Relaxed structures: amorphous SiO2/HfO2 with an oxide layer of 75% Bi and 25% B

Each slab has the added oxide between SiO2 below and HfO2 above. Learned potentials melted, quenched and relaxed it. DFT then relaxed only its middle, for up to 12 steps.

A slab (B2Bi6Hf24O108Si24), relaxed in r2SCAN:
164
Lattice="10.5 0 0 0 10.5 0 0 0 29" pbc="T T F"
O 8.038 7.598 5.073
O 9.515 9.741 5.095
O 1.297 8.131 5.158
O 1.598 0.231 5.323
O 1.614 5.299 5.276
O 8.597 4.931 5.458
O 2.584 2.646 5.572
O 6.602 9.758 5.552
Si 8.099 9.102 5.702
Si 0.568 9.525 5.656
O 4.185 0.449 6.033
Si 8.619 6.443 6.037
Si 1.216 6.733 5.999
O 0.085 3.268 6.07
Si 1.607 3.85 6.08
Si 2.69 1.112 6.155
O 10.165 6.702 6.438
Si 9.147 3.828 6.534
O 7.977 2.748 6.7
Si 5.559 10.349 6.691
O 2.138 6.81 7.334
O 8.351 9.051 7.314
O 0.426 9.484 7.282
O 6.371 1.012 7.439
O 7.773 6.522 7.409
O 2.039 4.202 7.599
O 2.243 1.185 7.725
O 9.152 0.88 7.9
Si 7.746 1.691 7.895
O 5.19 9.317 7.923
O 9.245 4.48 8.042
Si 9.56 9.828 8.07
Si 2.451 5.575 8.347
Si 8.066 5.465 8.59
O 4.051 5.562 8.592
O 6.657 4.666 8.669
Si 2.639 0.761 9.213
O 4.257 0.749 9.392
O 7.446 2.141 9.417
Si 5.164 9.883 9.437
Si 5.313 5.085 9.589
O 2.193 9.715 9.6
O 1.617 5.808 9.687
O 9.683 9.519 9.658
O 8.502 6.21 9.924
O 6.637 10.202 9.989
O 1.949 1.687 10.351
O 5.129 3.696 10.48
O 4.483 8.879 10.514
Si 7.164 1.091 10.626
O 5.478 6.159 10.78
Si 2.948 9.151 10.93
Si 1.539 6.364 11.172
Si 9.517 10.001 11.223
O 8.563 0.807 11.327
Si 9.137 5.97 11.355
O 0.009 6.863 11.431
O 2.383 7.731 11.463
O 9.791 4.473 11.573
O 6.063 1.644 11.703
O 7.667 3.576 11.715
O 0.412 0.081 11.833
Si 6.06 3.281 11.754
Si 1.701 1.056 11.853
O 2.874 10.359 12.052
O 1.961 5.234 12.218
O 9.003 8.87 12.209
B 8.908 3.585 12.271
O 8.099 6.245 12.518
Bi 4.56 6.018 12.81
O 1.689 2.223 12.94
O 5.559 4.009 13.105
O 9.488 3.054 13.349
Hf 0.803 4.086 13.427
O 5.989 7.306 13.63
Bi 10.45 7.998 13.646
Si 7.437 6.72 13.929
O 10.356 5.825 14.151
Bi 4.654 0.346 14.344
O 8.494 7.731 14.666
O 2.637 7.155 14.841
O 7.511 5.484 15.027
O 7.408 2.279 15.149
O 1.848 4.208 15.081
O 4.663 5.213 15.202
O 4.631 2.245 15.266
O 2.835 10.254 15.316
Hf 6.108 3.71 15.389
Bi 8.983 1.178 15.929
O 0.235 7.844 15.913
O 5.732 10.018 15.869
Hf 3.011 5.591 16.041
Hf 9.324 6.221 16.019
Hf 2.079 8.568 16.189
Bi 2.494 2.181 16.329
O 9.582 4.283 16.688
O 0.63 1.336 17.113
O 6.229 3.974 17.347
Si 6.374 9.88 17.306
O 7.944 10.363 17.361
O 2.956 7.163 17.456
O 2.811 4.139 17.596
O 8.663 2.286 17.728
B 8.967 3.629 17.714
O 6.33 8.307 17.719
O 9.039 6.856 17.85
O 1.487 9.15 18.026
O 3.151 0.922 18.094
O 5.834 0.421 18.501
Hf 1.126 0.573 18.915
O 8.555 4.29 18.856
Hf 6.371 4.158 19.259
O 9.812 0.28 19.427
Hf 7.954 0.713 19.405
O 4.801 5.586 19.437
Hf 2.603 7.956 19.358
Hf 6.027 7.777 19.547
O 4.362 8.826 19.53
O 4.695 2.883 19.62
Hf 3.147 4.304 19.563
Hf 4.2 0.947 19.686
Bi 9.385 6.076 19.704
O 2.065 2.391 20.006
O 2.007 6.032 20.003
O 7.215 6.079 20.047
O 7.176 2.426 20.117
O 7.159 9.38 20.12
O 2.052 9.728 20.217
O 3.293 0.758 21.737
O 8.544 0.758 21.741
O 3.291 4.258 21.739
O 8.543 4.258 21.743
O 3.293 7.758 21.735
O 8.545 7.757 21.741
O 0.765 0.758 21.929
O 6.015 0.758 21.933
O 0.763 4.259 21.933
O 6.013 4.256 21.933
O 0.764 7.759 21.933
O 6.017 7.757 21.932
Hf 1.879 2.509 22.22
Hf 7.131 2.508 22.225
Hf 1.879 6.01 22.22
Hf 7.13 6.006 22.224
Hf 1.88 9.508 22.218
Hf 7.131 9.508 22.223
Hf 4.543 0.756 23.323
Hf 9.796 0.757 23.324
Hf 4.542 4.256 23.323
Hf 9.793 4.257 23.327
Hf 4.544 7.757 23.32
Hf 9.794 7.758 23.326
O 0.441 2.506 23.747
O 3.248 2.51 23.695
O 8.5 2.51 23.7
O 0.441 6.008 23.748
O 3.247 6.012 23.694
O 5.688 6.006 23.745
O 8.498 6.009 23.699
O 0.442 9.508 23.746
O 3.249 9.511 23.693
O 5.69 9.506 23.746
O 8.499 9.51 23.698
O 5.69 2.507 23.75

A slab (B2Bi6Hf24O108Si24), relaxed in r2SCAN:
164
Lattice="10.5 0 0 0 10.5 0 0 0 29" pbc="T T F"
O 3.55 8.438 5.019
O 6.117 7.909 5.08
O 0.806 8.001 5.213
O 8.722 7.001 5.252
O 2.307 5.9 5.46
Si 2.321 7.546 5.641
O 5.354 0.035 5.678
O 6.654 5.325 5.721
Si 4.986 8.916 5.705
Si 7.18 6.887 5.811
O 6.625 2.439 6.083
Si 10.06 7.42 6.117
O 7.717 10.283 6.547
Si 6.469 0.862 6.603
O 0.992 3.598 6.654
Si 6.401 3.985 6.664
Si 1.484 5.181 6.708
O 0.138 6.085 6.878
O 4.889 4.062 7.233
O 9.618 8.591 7.169
O 7.299 7.582 7.297
O 2.421 7.739 7.256
O 4.834 8.659 7.312
Si 8.091 9.01 7.534
O 7.447 4.266 7.863
O 2.571 5.163 7.934
Si 1.266 2.675 7.989
O 0.709 1.144 8.101
Si 3.432 8.661 8.106
O 2.777 10.134 8.099
O 6.251 1.048 8.228
O 2.889 2.609 8.18
Si 3.678 4.028 8.3
Si 1.512 0.056 9.037
O 7.818 9.525 9.029
O 0.608 3.485 9.22
Si 7.521 4.732 9.398
O 0.635 9.266 9.505
Si 6.886 0.248 9.556
O 3.667 8.121 9.579
O 8.855 5.582 9.691
O 4.094 4.29 9.802
O 7.651 3.302 10.086
O 6.284 5.557 10.068
O 2.007 0.621 10.475
O 5.713 10.15 10.469
O 7.869 0.935 10.701
Si 0.661 3.506 10.832
Si 4.914 5.158 10.871
Si 0.462 8.671 11.025
Si 9.577 5.919 11.095
O 9.835 7.495 11.079
Si 3.419 7.876 11.145
Si 8.322 2.407 11.218
O 9.927 2.564 11.324
O 0.438 5.053 11.274
O 2.074 2.988 11.4
O 4.121 6.452 11.444
O 1.837 7.911 11.466
Si 2.559 1.479 11.741
O 4.152 1.22 11.799
Si 5.016 10.347 11.931
O 5.086 4.17 12.107
O 4.069 9.025 12.075
O 10.424 9.776 12.051
O 8.65 5.528 12.374
O 7.676 2.984 12.575
Bi 8.562 9.569 13.031
O 2.036 1.076 13.225
O 5.993 10.389 13.209
Si 7.974 4.393 13.335
B 5.425 4.182 13.431
O 8.711 0.91 13.805
O 6.536 4.942 13.795
O 1.176 3.4 14.018
O 4.729 3.481 14.319
Si 1.654 1.95 14.553
O 8.936 4.031 14.581
O 9.627 8.68 14.774
Bi 0.568 5.157 14.876
Bi 5.174 0.204 15.327
O 0.498 1.23 15.434
B 0.222 8.777 15.394
Bi 8.839 1.981 15.542
O 2.881 2.112 15.636
O 2.684 5.394 15.598
O 6.571 1.585 16.042
Bi 4.162 7.203 16.045
O 1.301 8.69 16.034
Hf 3.901 3.86 16.105
O 5.974 8.876 16.075
O 5.31 5.438 16.287
O 0.25 4.391 16.772
Bi 1.25 1.628 17.726
O 5.086 3.365 17.76
O 5.18 0.15 17.897
O 2.637 3.896 17.891
O 2.586 7.09 17.907
O 10.422 10.373 17.87
O 7.721 0.089 18.024
O 7.638 3.629 17.96
O 7.629 7.037 17.977
O 10.496 7.106 17.955
O 5.136 7.237 17.965
O 2.546 10.361 17.962
Hf 6.389 5.357 18.133
Hf 6.419 1.791 18.233
Hf 1.226 5.442 18.211
Hf 6.416 8.906 18.209
Hf 1.145 8.793 18.303
O 10.082 1.989 19.272
Hf 3.83 0.116 19.508
Hf 9.107 0.073 19.468
Hf 3.793 3.528 19.519
O 10.19 5.146 19.501
Hf 9.034 7.069 19.455
Hf 8.904 3.581 19.559
O 4.964 5.295 19.56
Hf 3.825 7.118 19.571
O 4.982 8.893 19.739
O 5.002 1.845 19.75
O 10.201 8.805 19.79
O 2.47 1.847 19.896
O 7.696 8.803 19.904
O 7.649 1.836 19.961
O 2.416 5.392 19.976
O 7.648 5.355 19.952
O 2.419 8.748 19.967
O 3.565 0.077 21.62
O 8.817 0.079 21.624
O 3.562 3.587 21.626
O 8.811 3.584 21.624
O 3.563 7.076 21.624
O 8.811 7.081 21.624
O 1.037 0.08 21.822
O 6.288 0.078 21.812
O 1.032 3.58 21.815
O 6.282 3.581 21.818
O 1.033 7.079 21.815
O 6.284 7.079 21.82
Hf 2.149 1.831 22.105
Hf 7.4 1.831 22.1
Hf 2.152 5.33 22.107
Hf 7.401 5.33 22.107
Hf 2.152 8.828 22.102
Hf 7.404 8.829 22.106
Hf 4.817 0.077 23.204
Hf 10.064 0.079 23.211
Hf 4.814 3.58 23.211
Hf 10.063 3.58 23.209
Hf 4.814 7.078 23.212
Hf 10.065 7.079 23.209
O 0.708 1.831 23.634
O 3.517 1.832 23.576
O 5.959 1.827 23.625
O 8.765 1.833 23.577
O 0.712 5.327 23.632
O 3.519 5.337 23.585
O 5.963 5.326 23.636
O 8.769 5.337 23.582
O 0.714 8.827 23.632
O 3.521 8.83 23.575
O 5.964 8.831 23.633
O 8.771 8.832 23.581

A slab (B2Bi6Hf24O108Si24), relaxed in r2SCAN:
164
Lattice="10.5 0 0 0 10.5 0 0 0 29" pbc="T T F"
O 10.174 3.996 5.032
O 0.719 6.55 5.1
O 10.313 9.225 5.193
O 7.575 3.194 5.334
O 9.475 1.37 5.424
O 2.319 4.42 5.411
O 6.128 1.006 5.51
Si 9.132 2.937 5.741
O 4.923 3.544 5.685
Si 0.816 5 5.665
Si 0.765 8.012 5.804
O 2.261 8.677 5.864
Si 6.217 2.586 6.011
O 4.152 6.164 5.953
Si 10.264 0.127 6.077
O 5.412 8.695 6.087
Si 3.755 4.588 6.184
O 3.888 0.28 6.264
O 1.303 0.606 6.293
Si 5.433 10.312 6.405
Si 2.505 10.096 6.666
Si 4.936 7.294 6.83
O 9.269 3.171 7.345
O 0.504 5.069 7.263
O 6.242 6.45 7.277
O 0.287 7.834 7.348
O 9.679 10.195 7.54
O 6.409 2.52 7.637
O 3.454 4.271 7.747
O 8.171 8.088 7.698
O 6.099 10.469 7.888
Si 9.75 4.507 8.13
O 4.032 7.667 8.134
Si 9.619 8.668 8.098
O 8.523 5.543 8.256
Si 7.463 6.754 8.27
O 2.544 9.824 8.258
Si 6.594 1.3 8.698
Si 2.982 3.63 9.129
Si 3.253 8.669 9.107
O 2.399 2.24 9.26
O 8.034 1.177 9.441
O 10.325 4.219 9.599
O 6.904 7.065 9.743
O 9.821 8.563 9.677
O 5.53 1.498 9.918
O 2.17 7.887 10.017
O 4.349 9.297 10.099
O 3.211 4.691 10.333
Si 8.503 1.232 11.009
Si 10.252 3.851 11.176
Si 9.584 8.81 11.249
O 9.556 2.394 11.313
Si 6.991 7.134 11.358
Si 5.593 1.379 11.532
O 9.188 10.358 11.485
Si 1.921 7.83 11.613
Si 4.588 9.081 11.671
O 1.268 3.721 11.759
Si 2.48 4.787 11.807
O 8.375 7.894 11.788
O 7.178 1.532 11.92
O 5.748 8.014 11.934
O 6.853 5.685 11.971
O 0.493 8.488 11.997
O 4.662 2.519 12.126
O 9.521 4.945 12.063
O 1.943 6.287 12.062
O 5.076 0.005 12.235
O 3.167 8.615 12.352
O 3.387 4.464 13.102
Bi 7.901 4.626 13.41
Si 4.108 3.048 13.562
O 3.067 2.095 14.309
O 5.466 3.392 14.377
O 5.964 5.701 14.706
Bi 0.925 2.48 14.771
O 8.738 6.038 14.834
B 5.589 4.463 15.365
O 9.307 3.444 15.547
O 1.312 4.455 15.637
Bi 2.878 6.1 15.728
Bi 3.551 9.806 15.746
Bi 7.045 7.034 15.906
Bi 7.535 2.215 15.957
O 4.597 7.937 16.129
O 5.027 0.575 16.228
O 4.358 4.569 16.161
O 0.795 1.142 16.325
O 6.658 4.101 16.32
Hf 10.036 5.259 16.319
O 0.538 7.019 16.396
O 8.612 6.346 17.567
O 8.643 1.875 17.709
O 6.006 6.114 17.824
O 3.209 6.264 17.824
O 0.961 9.457 17.918
O 8.975 9.452 17.917
O 3.571 9.554 17.924
O 6.198 2.345 17.96
Hf 10.378 0.749 18.1
O 3.685 2.453 18.062
Hf 5.073 4.07 18.097
Hf 10.278 7.833 18.132
O 6.137 9.416 18.077
Hf 5.035 0.704 18.319
O 0.386 5.279 18.337
Hf 4.91 7.789 18.296
O 0.51 2.824 18.501
B 0.139 4.073 19.192
Hf 7.622 6.044 19.407
Hf 7.724 2.376 19.47
Hf 2.328 2.477 19.534
O 6.669 4.231 19.501
Hf 2.291 9.454 19.504
Hf 7.66 9.459 19.474
O 1.291 0.723 19.625
Hf 2.21 5.897 19.553
O 1.198 7.649 19.614
O 6.493 7.659 19.744
O 6.553 0.71 19.774
O 9.279 4.095 19.788
O 3.823 4.367 19.789
O 9.1 0.72 19.928
O 9.042 7.646 19.875
O 3.735 7.738 19.929
O 3.777 0.649 19.957
O 1.241 4.192 20.179
O 2.696 2.461 21.579
O 7.947 2.463 21.584
O 2.688 5.947 21.582
O 7.938 5.947 21.584
O 2.695 9.45 21.581
O 7.947 9.45 21.582
O 5.221 2.456 21.776
O 10.47 2.452 21.774
O 10.464 5.949 21.778
O 5.213 5.955 21.783
O 10.471 9.447 21.77
O 5.217 9.452 21.777
Hf 4.106 0.705 22.066
Hf 9.357 0.699 22.064
Hf 4.1 4.203 22.069
Hf 9.347 4.199 22.07
Hf 4.1 7.702 22.069
Hf 9.352 7.698 22.066
Hf 1.438 2.452 23.162
Hf 6.689 2.455 23.166
Hf 1.433 5.947 23.166
Hf 6.684 5.952 23.169
Hf 1.437 9.447 23.162
Hf 6.687 9.452 23.164
O 2.728 0.704 23.53
O 7.98 0.704 23.531
O 2.724 4.201 23.54
O 7.974 4.203 23.545
O 2.725 7.7 23.537
O 7.977 7.7 23.535
O 0.289 0.697 23.589
O 5.54 0.703 23.592
O 0.283 4.199 23.596
O 5.533 4.203 23.598
O 0.286 7.7 23.594
O 5.536 7.707 23.599

A slab (B2Bi6Hf24O108Si24), relaxed in r2SCAN:
164
Lattice="10.5 0 0 0 10.5 0 0 0 30" pbc="T T F"
O 3.506 0.895 5.435
O 6.03 0.002 5.562
O 0.724 1.404 5.585
O 8.492 1.073 5.663
O 3.828 8.836 5.874
Si 4.524 10.298 6.098
Si 2.151 1.126 6.318
Si 9.848 1.529 6.442
O 1.508 7.546 6.435
Si 7.138 0.727 6.508
O 4.62 3.964 6.547
O 7.426 4.479 6.491
O 1.972 4.996 6.644
O 9.909 5.659 6.725
O 9.697 3.078 6.849
Si 2.565 8.672 6.918
O 1.912 10.171 7.039
O 6.497 2.115 7.078
Si 6.124 3.7 7.15
Si 0.924 6.165 7.109
O 2.488 2.455 7.214
Si 3.104 3.962 7.214
Si 8.919 4.444 7.197
O 4.598 0.019 7.736
O 7.571 10.186 7.691
O 9.974 0.565 7.755
O 3.237 8.404 8.392
Si 8.942 10.105 8.573
O 6.092 4.233 8.693
O 3.309 4.565 8.679
O 0.801 6.593 8.678
O 8.658 4.427 8.815
O 9.435 8.549 8.808
Si 4.135 9.627 9.021
Si 0.149 7.774 9.581
Si 7.341 4.193 9.748
O 3.214 0.128 9.91
O 5.287 9.088 10.015
O 8.716 0.194 10.051
O 4.36 2.571 10.144
Si 3.243 3.791 10.07
O 1.083 8.998 10.193
O 2.005 2.665 10.315
O 7.335 2.749 10.504
Si 3.169 1.535 10.63
O 7.295 5.312 10.936
O 10.295 7.263 11.103
O 3.239 4.82 11.294
Si 5.734 8.978 11.577
O 7.348 9.057 11.633
Si 8.506 10.2 11.571
Si 0.57 8.618 11.736
Si 7.25 2.376 12.086
O 5.136 7.631 12.227
O 9.867 9.635 12.232
O 3.249 1.407 12.258
O 8.047 1.009 12.405
O 5.146 10.159 12.495
O 5.731 2.206 12.631
Si 7.542 5.186 12.556
O 1.705 8.54 12.825
O 7.88 3.631 12.88
O 0.66 4.855 12.921
Si 4.65 1.078 13.053
Bi 2.562 4.162 13.126
O 8.762 6.08 13.12
O 6.126 5.518 13.302
Si 5.01 6.652 13.494
O 3.474 6.054 13.702
Si 10.112 5.572 13.94
O 4.324 1.143 14.609
O 0.36 6.853 14.633
Bi 2.251 7.772 14.83
O 5.029 7.374 14.972
O 7.104 8.375 14.951
O 9.579 4.613 15.106
Bi 9.074 8.805 15.411
B 6.092 7.936 15.732
O 6.594 5.392 16.231
O 0.278 0.498 16.265
O 8.447 0.076 16.42
Bi 4.766 0.682 16.599
B 9.481 0.907 16.691
Bi 4.6 5.032 16.749
O 2.726 6.588 16.828
Bi 8.557 5.185 16.881
O 9.138 7.43 17.025
O 2.196 9.312 17.009
O 2.787 1.44 17.095
O 5.626 2.516 17.11
O 5.915 8.108 17.055
Si 1.586 0.294 17.217
O 9.33 2.046 17.403
Hf 2.236 7.512 18.497
O 4.851 5.977 18.591
O 1.131 0.721 18.736
O 0.482 6.197 18.727
O 7.637 6.399 18.94
O 3.994 3.651 18.959
O 7.642 3.772 18.998
O 0.607 8.721 19.009
Hf 5.873 2.604 19.103
Hf 5.99 7.702 19.051
O 4.026 8.555 19.112
O 7.749 8.913 19.05
O 0.669 3.356 19.195
Hf 9.412 7.553 19.161
Hf 9.233 2.441 19.347
O 4.482 1.082 19.373
Hf 2.468 2.309 19.421
O 7.306 1.296 19.591
O 2.51 6.194 20.168
Hf 0.692 5.032 20.406
O 9.59 0.863 20.514
Hf 4.202 5.126 20.467
Hf 0.735 10.106 20.513
Hf 7.619 5.154 20.558
Hf 3.992 9.998 20.556
Hf 7.831 10.151 20.564
O 9.433 6.19 20.717
O 5.87 6.361 20.794
O 2.389 0.922 20.851
O 5.856 3.704 20.921
O 5.915 9.228 20.89
O 2.457 3.723 20.997
O 9.336 3.711 20.992
O 9.462 8.885 20.993
O 2.343 8.893 21.051
O 0.66 4.867 22.649
O 4.145 4.868 22.649
O 7.649 4.867 22.645
O 0.658 10.118 22.653
O 4.153 10.116 22.657
O 7.657 10.117 22.659
O 4.156 2.34 22.85
O 7.661 2.342 22.847
O 0.653 7.592 22.845
O 7.654 7.591 22.842
O 0.659 2.341 22.852
O 4.152 7.592 22.851
Hf 2.407 3.458 23.138
Hf 5.906 3.457 23.131
Hf 9.41 3.456 23.134
Hf 2.402 8.709 23.138
Hf 5.904 8.709 23.141
Hf 9.405 8.709 23.137
Hf 0.659 0.87 24.241
Hf 4.158 0.871 24.241
Hf 7.659 0.874 24.241
Hf 0.653 6.123 24.234
Hf 4.15 6.119 24.235
Hf 7.652 6.121 24.23
O 2.403 4.829 24.611
O 5.9 4.828 24.6
O 9.403 4.83 24.601
O 2.405 10.078 24.613
O 5.907 10.079 24.614
O 9.412 10.078 24.611
O 2.409 2.021 24.668
O 5.91 2.021 24.66
O 9.408 2.021 24.668
O 2.399 7.271 24.664
O 5.904 7.268 24.663
O 9.4 7.271 24.662

A slab (B2Bi6Hf24O108Si24), relaxed in r2SCAN:
164
Lattice="10.5 0 0 0 10.5 0 0 0 29" pbc="T T F"
O 4.682 3.587 5.047
O 3.889 1.062 5.131
O 5.248 6.187 5.125
O 7.399 4.626 5.159
O 4.439 8.883 5.221
O 2.062 2.992 5.484
Si 5.783 4.693 5.542
O 0.279 1.008 5.564
O 9.86 3.636 5.735
Si 3.622 2.554 5.77
O 8.658 9.953 5.82
O 9.553 6.292 5.893
Si 5.192 7.603 5.919
Si 4.602 10.347 5.928
O 6.201 0.14 6.096
Si 0.587 2.57 6.056
Si 8.778 4.847 6.059
O 6.732 8.081 6.196
O 0.325 8.695 6.331
Si 10.162 10.208 6.361
Si 7.301 9.563 6.599
Si 10.303 7.266 6.985
O 5.727 4.439 7.135
O 4.367 7.405 7.29
O 3.867 2.398 7.39
O 4.069 10.345 7.474
O 8.222 4.952 7.606
O 1.017 6.368 7.601
O 0.714 2.523 7.671
O 10.142 0.188 7.915
O 9.318 7.638 8.229
O 7.586 9.566 8.201
Si 6.739 4.906 8.293
Si 4.22 1.172 8.416
Si 10.347 1.604 8.682
Si 4.479 6.776 8.763
O 8.893 2.277 8.88
O 5.978 6.177 8.923
O 5.686 1.461 9.026
O 3.217 5.775 8.963
Si 1.607 6.006 9.098
Si 8.524 8.664 9.205
O 6.833 3.855 9.498
O 3.243 0.922 9.691
O 0.89 4.695 9.783
O 4.411 7.956 9.867
O 0.606 1.504 10.075
Si 8.075 3.014 10.057
O 1.364 7.213 10.167
O 9.457 9.608 10.163
O 7.756 7.725 10.294
Si 6.08 1.08 10.555
O 6.087 9.965 10.574
O 9.012 4.042 10.847
O 7.441 1.823 10.986
Si 4.996 8.838 11.064
Si 0.035 4.465 11.167
Si 3.481 0.721 11.295
O 4.886 1.513 11.599
Si 0.728 1.646 11.67
O 3.746 9.666 11.695
Si 1.08 7.133 11.785
Si 9.695 9.602 11.78
Si 7.486 7.829 11.904
O 0.091 5.836 12.002
O 2.223 1.239 12.127
O 0.565 3.204 12.068
O 5.865 8.005 12.145
O 0.329 8.518 12.183
O 10.167 0.582 12.296
O 8.276 9.176 12.445
O 7.95 6.562 12.744
O 2.379 6.875 12.665
O 5.013 5.571 13.796
B 5.447 4.282 14.039
O 4.58 3.226 14.058
O 6.777 4.146 14.377
Bi 5.737 1.269 14.645
Bi 7.089 6.304 14.617
Bi 3.263 6.681 14.634
O 3.647 0.95 14.959
O 2.585 4.749 15.211
O 6.429 9.868 15.53
Hf 3.315 3.011 15.784
Bi 0.057 5.494 15.965
O 8.855 6.988 16.005
O 1.389 7.188 16.104
O 5.368 7.788 16.137
Bi 2.237 10.389 16.219
O 1.614 1.991 16.31
O 5.291 2.414 16.398
B 6.238 8.846 16.352
O 6.921 8.634 17.6
Bi 8.634 1.711 17.834
O 1.202 5.174 17.799
O 9.291 5.2 17.76
O 3.343 8.593 17.807
O 0.35 0.241 17.943
O 3.332 0.68 17.946
O 3.345 3.23 17.889
O 6.639 0.645 18.031
O 3.6 6.034 17.959
O 6.685 6.028 17.982
Hf 8.516 7.103 18.021
Hf 1.821 7.214 18.152
Hf 5.09 7.324 18.203
O 10.391 7.853 18.288
Hf 5.241 2.087 18.419
Hf 1.566 2.041 18.496
O 7.181 3.083 18.616
O 10.187 2.858 18.75
Hf 0.007 4.753 19.428
Hf 3.332 4.686 19.491
Hf 10.379 9.575 19.536
Hf 6.894 9.868 19.524
Hf 6.772 4.797 19.573
O 8.484 8.624 19.6
O 5.168 8.751 19.642
Hf 3.38 9.863 19.556
O 1.722 8.708 19.745
O 8.694 0.68 19.788
O 5.052 3.602 19.75
O 1.735 3.512 19.898
O 1.759 0.765 20.043
O 5.056 0.787 20.018
O 8.62 5.821 19.983
O 1.673 6.079 19.996
O 5.133 6.089 20.009
O 3.405 10.115 21.648
O 10.401 10.116 21.649
O 3.396 4.864 21.652
O 6.895 4.864 21.651
O 10.39 4.866 21.654
O 6.907 10.114 21.653
O 3.398 2.144 21.842
O 6.899 2.143 21.849
O 10.398 2.147 21.846
O 3.399 7.393 21.846
O 6.902 7.394 21.848
O 10.4 7.394 21.847
Hf 1.648 1.031 22.128
Hf 5.149 1.03 22.132
Hf 8.649 1.03 22.135
Hf 1.648 6.28 22.135
Hf 5.149 6.28 22.133
Hf 8.649 6.279 22.136
Hf 3.396 3.615 23.235
Hf 6.896 3.618 23.237
Hf 10.396 3.616 23.239
Hf 3.402 8.868 23.234
Hf 6.904 8.867 23.238
Hf 10.402 8.867 23.235
O 1.641 4.912 23.608
O 5.144 4.915 23.609
O 8.639 4.912 23.612
O 1.652 10.163 23.601
O 5.154 10.166 23.609
O 8.655 10.163 23.611
O 1.648 2.469 23.659
O 5.144 2.472 23.658
O 8.647 2.469 23.663
O 1.653 7.721 23.662
O 5.151 7.723 23.658
O 8.653 7.72 23.663

A slab (B2Bi6Hf24O108Si24), relaxed in r2SCAN:
164
Lattice="10.5 0 0 0 10.5 0 0 0 29" pbc="T T F"
O 6.337 0.711 5.127
O 6.951 3.549 5.058
O 4.456 2.57 5.428
O 8.089 6.135 5.383
O 9.718 8.455 5.44
Si 6.037 2.273 5.569
O 7.079 8.586 5.609
O 1.895 8.942 5.592
O 0.237 0.528 5.734
Si 7.242 4.876 6.03
Si 8.378 7.651 5.975
Si 0.393 9.435 6.033
Si 6.135 9.835 6.049
O 2.039 2.406 6.065
O 3.613 6.975 6.119
O 4.548 9.423 6.099
O 5.799 5.492 6.423
Si 3.227 8.515 6.447
Si 0.662 1.818 6.64
O 9.952 2.892 6.555
Si 3.451 2.865 6.684
O 3.433 4.455 6.966
Si 4.321 5.8 6.989
O 6.229 2.314 7.167
O 8.01 4.345 7.374
O 6.647 10.227 7.546
O 8.595 7.397 7.563
O 0.296 9.447 7.646
Si 8.977 3.139 7.838
O 10.238 5.163 7.809
O 2.76 8.645 8.021
O 3.767 2.085 8.101
Si 6.831 1.205 8.167
O 0.946 1.65 8.251
O 8.358 1.677 8.269
Si 9.706 6.473 8.407
O 4.397 6.359 8.486
Si 1.286 8.733 8.708
O 0.512 7.299 8.885
O 9.684 3.286 9.334
O 5.925 1.261 9.508
Si 4.396 1.828 9.555
Si 0.346 2.242 9.631
O 6.393 7.637 9.691
Si 4.99 6.875 9.866
O 9.055 6.504 10.04
O 1.343 9.487 10.119
O 4.465 3.214 10.348
O 3.543 0.813 10.486
O 10.303 1.056 10.617
O 1.521 2.909 10.557
O 5.265 5.588 10.823
O 3.964 7.785 10.757
Bi 7.545 8.243 11.278
Si 0.563 10.31 11.252
Si 4.427 4.368 11.417
Si 9.913 6.247 11.412
O 10.498 4.75 11.575
Si 1.403 3.96 11.762
O 2.853 4.771 11.755
O 0.758 7.084 11.822
Si 3.377 0.526 12.066
O 10.038 9.481 12.182
O 1.784 0.134 12.348
Si 4.298 8.151 12.313
O 8.741 6.736 12.48
O 4.282 9.76 12.482
O 5.846 7.666 12.634
O 5.231 4.08 12.809
O 3.732 1.744 13.045
O 1.333 3.421 13.292
O 3.086 7.576 13.276
Bi 0.8 8.275 13.454
O 7.114 1.689 13.667
Bi 6.957 5.55 13.853
Bi 5.227 2.553 14.326
Bi 2.811 5.558 14.385
B 7.145 0.722 14.607
O 5.793 0.34 14.91
O 5.036 5.687 14.917
O 0.591 6.129 14.959
Bi 1.052 2.412 15.075
O 7.32 3.936 15.274
O 4.869 8.487 15.296
O 8.128 0.245 15.398
O 6.953 7.025 15.548
O 10.184 3.95 15.697
B 10.269 5.362 15.701
O 2.565 3.659 15.9
Si 5.163 7.011 15.9
Si 5.028 9.913 15.977
O 3.338 6.769 16.178
O 3.612 0.084 16.346
O 9.257 5.817 16.542
Hf 8.317 3.607 16.925
O 9.526 1.802 17.167
O 6.045 9.805 17.276
Hf 8.104 0.303 17.437
Hf 7.793 6.975 17.414
O 5.561 7.06 17.518
O 6.977 2.054 17.582
O 8.667 8.833 17.631
O 1.231 5.425 17.676
O 1.182 8.878 17.658
O 1.725 1.869 17.774
Hf 2.615 3.837 17.947
O 7.166 5.077 17.87
Hf 2.416 7.127 17.934
Hf 2.621 10.459 18.123
O 4.485 3.314 18.288
O 3.609 8.612 18.62
O 3.586 5.619 18.741
O 9.444 3.713 18.84
Hf 0.058 1.908 19.03
O 9.392 0.221 19.124
Hf 5.561 5.346 19.108
O 9.257 6.953 19.08
Hf 10.258 8.835 19.123
Hf 5.479 9.019 19.146
O 4.234 0.463 19.152
Hf 5.671 1.935 19.153
Hf 10.456 5.386 19.25
O 6.74 0.118 19.61
O 1.413 3.654 19.646
O 1.311 0.134 19.68
O 1.251 7.175 19.68
O 6.502 7.225 19.657
O 6.505 3.665 19.802
O 0.15 1.92 21.3
O 5.398 1.921 21.307
O 0.15 5.421 21.302
O 5.399 5.42 21.308
O 0.15 8.919 21.302
O 5.4 8.919 21.307
O 2.677 1.915 21.502
O 7.925 1.915 21.503
O 2.677 5.415 21.501
O 7.926 5.416 21.502
O 2.678 8.915 21.499
O 7.928 8.915 21.503
Hf 1.565 0.165 21.786
Hf 6.814 0.164 21.792
Hf 1.565 3.665 21.785
Hf 6.813 3.666 21.791
Hf 1.564 7.165 21.785
Hf 6.813 7.165 21.791
Hf 4.15 1.914 22.892
Hf 9.402 1.915 22.886
Hf 4.149 5.415 22.891
Hf 9.401 5.415 22.887
Hf 4.149 8.914 22.89
Hf 9.402 8.913 22.889
O 0.197 0.169 23.259
O 3.005 0.165 23.314
O 5.445 0.167 23.264
O 8.257 0.165 23.314
O 0.197 3.666 23.258
O 3.004 3.666 23.313
O 5.446 3.667 23.265
O 8.257 3.666 23.313
O 0.198 7.168 23.259
O 3.004 7.165 23.312
O 5.445 7.168 23.265
O 8.256 7.164 23.316
